Relaxed crystal structures

SrIrO4 (C2/c), relaxed in r2SCAN:
{"group": "C2/c", "cell": {"a": 5.438, "b": 13.1, "c": 5.071, "beta": 91.57}, "sites": [["Sr", "4e", 0, 0.1659, 0.25], ["Ir", "4e", 0, 0.4326, 0.25], ["O", "8f", 0.1864, 0.4551, 0.5762], ["O", "8f", 0.2239, 0.3346, 0.1533]]}

SrMnTeO6 (P312), relaxed in r2SCAN:
{"group": "P312", "cell": {"a": 5.078, "c": 5.422}, "sites": [["Sr", "1a", 0, 0, 0], ["Mn", "1d", "1/3", "2/3", 0.5], ["Te", "1f", "2/3", "1/3", 0.5], ["O", "6l", 0.3772, 0.9962, 0.3025]]}

Sr2LaFe2O7 (I4/mmm), relaxed in r2SCAN:
{"group": "I4/mmm", "cell": {"a": 3.896, "c": 19.948}, "sites": [["Sr", "4e", 0, 0, 0.1824], ["La", "2a", 0, 0, 0], ["Fe", "4e", 0, 0, 0.4017], ["O", "2b", 0, 0, 0.5], ["O", "4e", 0, 0, 0.3064], ["O", "8g", 0, 0.5, 0.0909]]}

Sr2Co(BO3)2 (C2/m), relaxed in r2SCAN:
{"group": "C2/m", "cell": {"a": 9.15, "b": 5.111, "c": 6.069, "beta": 117.89}, "sites": [["Sr", "4i", 0.2081, 0, 0.6867], ["Co", "2a", 0, 0, 0], ["B", "4i", 0.4426, 0, 0.2371], ["O", "4i", 0.2771, 0, 0.1648], ["O", "8j", 0.0298, 0.2678, 0.2727]]}

SrFeSbO5 (C2/c), relaxed in r2SCAN:
{"group": "C2/c", "cell": {"a": 6.883, "b": 9.385, "c": 7.396, "beta": 113.39}, "sites": [["Sr", "4e", 0, 0.333, 0.25], ["Fe", "4e", 0, 0.6865, 0.25], ["Sb", "4a", 0, 0, 0], ["O", "4e", 0, 0.0697, 0.25], ["O", "8f", 0.0974, 0.1966, 0.598], ["O", "8f", 0.1989, 0.4414, 0.9175]]}

SrFeSbO5 (Pbam), relaxed in r2SCAN:
{"group": "Pbam", "cell": {"a": 7.783, "b": 8.869, "c": 6.12}, "sites": [["Sr", "4g", 0.1293, 0.1632, 0], ["Sb", "4f", 0, 0.5, 0.2527], ["Fe", "4h", 0.4005, 0.3611, 0.5], ["O", "4e", 0, 0, 0.2902], ["O", "4g", 0.1563, 0.4454, 0], ["O", "4h", 0.1589, 0.434, 0.5], ["O", "8i", 0.4043, 0.2025, 0.259]]}

SrLaMnNbO6 (P21), relaxed in r2SCAN:
{"group": "P2_1", "cell": {"a": 5.669, "b": 5.755, "c": 9.875, "beta": 125.1}, "sites": [["Sr", "2a", 0.7588, 0.964, 0.001], ["La", "2a", 0.242, 0.0436, 0.4994], ["Mn", "2a", 0.0007, 0.0035, 0.7516], ["Nb", "2a", 0.4903, 0.0002, 0.2447], ["O", "2a", 0.8305, 0.798, 0.3018], ["O", "2a", 0.1855, 0.195, 0.2195], ["O", "2a", 0.2449, 0.7751, 0.6957], ["O", "2a", 0.7254, 0.2132, 0.7846], ["O", "2a", 0.3357, 0.0207, 0.0115], ["O", "2a", 0.6534, 0.9725, 0.4922]]}
